Relaxed structures: P63/mmc CuAlO2(10-10) on I41/amd ScVO4(101)

2 cells of CuAlO2(10-10) on 2 of ScVO4(101), with [1-210] along [1-1-1]; the film is strained by +1.1% and −4.5% in the plane and +1.1% along its normal. The learned potential PET-MAD placed the film on the substrate, for up to three pairs of terminations. DFT then relaxed up to 6 Å on each side of the interface, with the rest of the substrate held and the rest of the film rigid, and the same atoms of each slab alone.

The interface (32 Al, 32 Cu, 128 O, 16 Sc and 16 V atoms), relaxed in r2SCAN+rVV10:
224
Lattice="5.6838 0 0 -2.3916 10.8804 0 0 0 51.2" pbc="T T F"
O -0.116 2.417 6.701
O 3.918 4.631 6.704
O 1.531 7.858 6.701
O -0.12 10.071 6.704
Sc 1.305 0.971 6.946
Sc 2.951 6.411 6.946
O 1.236 5.14 7.215
O 2.882 10.58 7.215
O 2.872 2.129 7.399
O -1.166 7.569 7.399
V 4.252 3.157 7.469
V 0.215 8.597 7.469
V 1.338 5.213 8.861
V 2.984 10.653 8.861
O 1.099 0.815 8.951
O 2.745 6.256 8.951
O 4.392 3.26 9.2
O 0.354 8.7 9.2
O 3.98 0.384 9.614
O 1.516 3.7 9.613
O -0.058 5.824 9.614
O 3.162 9.14 9.613
Sc 2.609 1.938 9.925
Sc -1.429 7.378 9.925
Sc -0.32 3.982 11.028
Sc 1.326 9.422 11.028
O 2.27 0.042 11.399
O 0.699 2.161 11.399
O 3.916 5.482 11.399
O 2.345 7.601 11.399
O 3.551 2.635 11.629
O -0.487 8.075 11.629
O 1.179 5.093 12.116
O 2.825 10.534 12.116
V 0.901 0.668 12.181
V 2.547 6.109 12.181
V 3.743 2.778 13.317
V -0.295 8.218 13.317
O -0.573 3.793 13.383
O 1.073 9.233 13.383
O 1.092 0.811 13.87
O 2.739 6.251 13.87
O 3.934 1.29 14.128
O 2.374 3.392 14.128
O -0.103 6.731 14.128
O -1.663 8.832 14.128
Sc 0.901 4.887 14.452
Sc 2.547 10.327 14.452
Sc 2.096 1.556 15.587
Sc 3.743 6.996 15.587
O 0.623 3.051 15.911
O -0.937 5.152 15.911
O 2.269 8.491 15.911
O 0.709 10.593 15.911
O 0.259 0.192 16.169
O 1.905 5.632 16.169
O 3.57 2.65 16.656
V -0.745 3.665 16.722
O -0.467 8.09 16.656
V 0.901 9.105 16.722
V 0.45 0.334 17.857
O 1.818 1.35 17.923
V 2.096 5.774 17.857
O 3.465 6.79 17.923
O -0.544 3.834 18.393
O 1.046 9.183 18.463
O 0.729 6.416 18.608
O 4.8 0.956 18.685
O 2.292 4.298 18.661
O -1.735 9.727 18.652
Sc -0.813 7.821 18.916
Sc 3.296 2.453 18.993
Sc 0.433 4.525 20.15
Sc 2.187 10.028 20.132
O 3.033 0.556 20.315
O 1.498 2.693 20.42
O -0.968 6.126 20.395
O 3.282 8.249 20.467
O 4.372 3.128 20.66
O 1.886 5.799 21.089
V 1.703 1.168 21.178
O 0.333 0.071 21.316
V 3.34 6.716 21.254
O 1.213 9.331 22.003
V 4.461 3.317 22.37
O 0.083 4.476 22.378
O 2.056 1.297 22.783
O 2.99 3.918 22.92
O 3.462 6.741 22.901
O 4.942 1.897 23.138
Sc 1.663 5.447 23.232
Sc 0.415 0.19 23.492
V 1.042 9.014 23.655
O 0.986 7.328 23.933
O -0.349 9.812 24.361
O 2.411 9.769 24.477
O 1.013 4.7 25.2
Cu 0.866 2.804 25.347
O 0.647 0.946 25.38
Cu 3.643 2.784 25.411
O 3.801 4.641 25.359
O 3.499 0.984 25.525
Al -0.287 10.878 26.106
Al 4.874 0.002 26.167
Al -0.46 5.321 26.227
Al 2.41 5.302 26.302
O -1.732 9.927 26.935
O 0.96 6.287 27.019
O 3.804 6.336 27.046
O 1.1 9.885 26.987
Cu 1.032 8.093 27.101
Cu 3.875 8.136 27.066
Cu 2.238 2.636 27.849
Cu 5.075 2.647 27.847
O 2.081 0.845 27.867
O 4.939 0.85 27.881
O 2.371 4.443 27.902
O -0.464 4.453 27.863
Al 0.942 5.375 28.714
Al 3.794 5.386 28.713
Al -1.713 10.805 28.655
Al 1.12 10.808 28.663
O -0.478 6.287 29.525
O 2.36 6.289 29.525
Cu -0.384 8.09 29.512
Cu 2.454 8.091 29.513
O -0.29 9.883 29.505
O 2.554 9.883 29.502
O 0.692 0.837 30.348
O 3.533 0.838 30.347
Cu 0.813 2.634 30.341
Cu 3.657 2.636 30.342
O 0.931 4.438 30.346
O 3.776 4.441 30.342
Al -0.496 5.358 31.174
Al 2.346 5.358 31.174
Al -0.272 10.798 31.172
Al 2.57 10.798 31.172
O 0.928 6.281 31.999
O 3.77 6.281 31.999
Cu 1.037 8.078 31.998
Cu 3.879 8.078 31.998
O -1.696 9.875 31.999
O 1.146 9.875 31.999
O 2.122 0.841 32.826
O 4.964 0.841 32.826
Cu 2.233 2.638 32.825
Cu 5.075 2.638 32.825
O -0.498 4.435 32.828
O 2.344 4.435 32.828
Al 0.925 5.358 33.654
Al 3.767 5.358 33.654
Al -1.693 10.798 33.652
Al 1.149 10.798 33.652
O -0.492 6.281 34.479
O 2.349 6.281 34.479
Cu -0.384 8.078 34.477
Cu 2.458 8.078 34.477
O -0.275 9.875 34.479
O 2.567 9.875 34.479
O 0.701 0.841 35.306
O 3.543 0.841 35.306
Cu 0.812 2.638 35.305
Cu 3.654 2.638 35.305
O 0.923 4.435 35.308
O 3.765 4.435 35.308
Al -0.496 5.358 36.134
Al 2.346 5.358 36.134
Al -0.272 10.798 36.132
Al 2.57 10.798 36.132
O 0.928 6.281 36.959
O 3.77 6.281 36.959
Cu 1.037 8.078 36.957
Cu 3.879 8.078 36.957
O -1.696 9.875 36.959
O 1.146 9.875 36.959
O 2.122 0.841 37.786
O 4.964 0.841 37.786
Cu 2.233 2.638 37.785
Cu 5.075 2.638 37.785
O -0.498 4.435 37.788
O 2.344 4.435 37.788
Al 0.925 5.358 38.614
Al 3.767 5.358 38.614
Al -1.693 10.798 38.612
Al 1.149 10.798 38.612
O -0.49 6.272 39.44
O 2.352 6.272 39.44
Cu -0.383 8.078 39.441
Cu 2.458 8.078 39.441
O -0.278 9.883 39.439
O 2.564 9.883 39.439
O 0.691 0.846 40.27
O 3.533 0.846 40.27
Cu 0.812 2.637 40.274
Cu 3.654 2.637 40.274
O 0.932 4.428 40.27
O 3.774 4.428 40.27
Al -0.486 5.333 41.102
Al 2.356 5.333 41.102
Al -0.284 10.821 41.102
Al 2.558 10.821 41.102
O 0.94 6.278 41.88
O 3.781 6.278 41.88
Cu 1.036 8.076 41.87
Cu 3.877 8.076 41.87
O -1.709 9.874 41.878
O 1.133 9.874 41.878
Cu 2.231 2.635 42.741
Cu 5.073 2.635 42.741
O 2.105 0.827 42.828
O 4.947 0.827 42.828
O -0.483 4.442 42.827
O 2.359 4.442 42.827
Al 0.952 5.537 43.579
Al 3.794 5.537 43.579
Al -1.721 10.611 43.578
Al 1.121 10.611 43.578
O -0.465 6.237 44.439
O 2.377 6.237 44.439
O -0.305 9.909 44.436
O 2.537 9.909 44.436
Cu -0.384 8.073 44.502
Cu 2.458 8.073 44.502

The strained slab of P63/mmc CuAlO2(10-10) alone (32 Al, 32 Cu and 64 O atoms), relaxed in r2SCAN+rVV10:
128
Lattice="5.6838 0 0 -2.3916 10.8804 0 0 0 33.6" pbc="T T F"
Cu 0.822 2.629 7.217
Cu 3.664 2.63 7.217
O 0.74 0.792 7.258
O 3.582 0.792 7.257
O 0.905 4.466 7.259
O 3.746 4.467 7.259
Al 2.157 0.097 8.121
Al 4.999 0.097 8.121
Al -0.512 5.163 8.122
Al 2.329 5.163 8.122
O 0.923 6.264 8.868
O 3.765 6.265 8.867
O -1.67 9.877 8.868
O 1.172 9.876 8.868
Cu 1.047 8.07 8.966
Cu 3.889 8.071 8.966
O 2.143 0.833 9.811
O 4.985 0.833 9.811
Cu 2.244 2.631 9.826
Cu 5.085 2.631 9.827
O -0.499 4.429 9.813
O 2.343 4.429 9.813
Al 0.925 5.377 10.592
Al 3.767 5.377 10.592
Al -1.672 10.766 10.591
Al 1.17 10.766 10.591
O -0.493 6.281 11.42
O 2.349 6.281 11.42
Cu -0.373 8.072 11.423
Cu 2.469 8.072 11.424
O -0.253 9.863 11.421
O 2.589 9.863 11.421
O 0.714 0.826 12.251
O 3.556 0.826 12.251
Cu 0.822 2.633 12.252
Cu 3.665 2.633 12.252
O 0.931 4.439 12.253
O 3.773 4.439 12.253
Al -0.485 5.354 13.083
Al 2.357 5.354 13.083
Al -0.261 10.794 13.082
Al 2.581 10.794 13.082
O 0.939 6.277 13.908
O 3.781 6.277 13.908
Cu 1.047 8.074 13.907
Cu 3.889 8.074 13.907
O -1.685 9.871 13.909
O 1.157 9.871 13.909
O 2.133 0.836 14.735
O 4.975 0.836 14.735
Cu 2.243 2.633 14.735
Cu 5.085 2.633 14.735
O -0.487 4.43 14.737
O 2.354 4.43 14.737
Al 0.936 5.354 15.563
Al 3.778 5.354 15.563
Al -1.682 10.794 15.561
Al 1.16 10.794 15.561
O -0.482 6.277 16.388
O 2.36 6.277 16.388
Cu -0.373 8.074 16.387
Cu 2.468 8.074 16.387
O -0.264 9.871 16.389
O 2.578 9.871 16.389
O 0.712 0.836 17.215
O 3.554 0.836 17.215
Cu 0.822 2.633 17.215
Cu 3.664 2.633 17.215
O 0.934 4.43 17.217
O 3.776 4.43 17.217
Al -0.485 5.354 18.043
Al 2.357 5.354 18.043
Al -0.261 10.794 18.041
Al 2.581 10.794 18.041
O 0.939 6.277 18.868
O 3.781 6.277 18.868
Cu 1.047 8.074 18.866
Cu 3.889 8.074 18.866
O -1.685 9.871 18.868
O 1.157 9.871 18.868
O 2.133 0.836 19.695
O 4.975 0.836 19.695
Cu 2.243 2.633 19.694
Cu 5.085 2.633 19.694
O -0.487 4.43 19.697
O 2.354 4.43 19.697
Al 0.936 5.354 20.523
Al 3.778 5.354 20.523
Al -1.682 10.794 20.521
Al 1.16 10.794 20.521
O -0.479 6.267 21.349
O 2.363 6.267 21.349
O -0.267 9.879 21.348
O 2.575 9.879 21.348
Cu -0.373 8.073 21.35
Cu 2.469 8.073 21.35
O 0.702 0.842 22.179
O 3.544 0.842 22.179
Cu 0.823 2.633 22.183
Cu 3.665 2.633 22.183
O 0.943 4.423 22.179
O 3.785 4.423 22.179
Al -0.475 5.329 23.011
Al 2.367 5.329 23.011
Al -0.273 10.817 23.011
Al 2.569 10.817 23.011
O 0.95 6.273 23.789
O 3.792 6.273 23.789
Cu 1.046 8.071 23.779
Cu 3.888 8.071 23.779
O -1.698 9.87 23.787
O 1.144 9.87 23.787
O 2.116 0.822 24.737
O 4.958 0.822 24.737
Cu 2.241 2.63 24.65
Cu 5.083 2.63 24.65
O -0.473 4.438 24.736
O 2.369 4.438 24.736
Al 0.963 5.533 25.488
Al 3.805 5.533 25.488
Al -1.711 10.607 25.487
Al 1.131 10.607 25.487
O -0.454 6.232 26.348
O 2.388 6.232 26.348
O -0.294 9.905 26.345
O 2.548 9.905 26.345
Cu -0.373 8.068 26.412
Cu 2.469 8.068 26.412
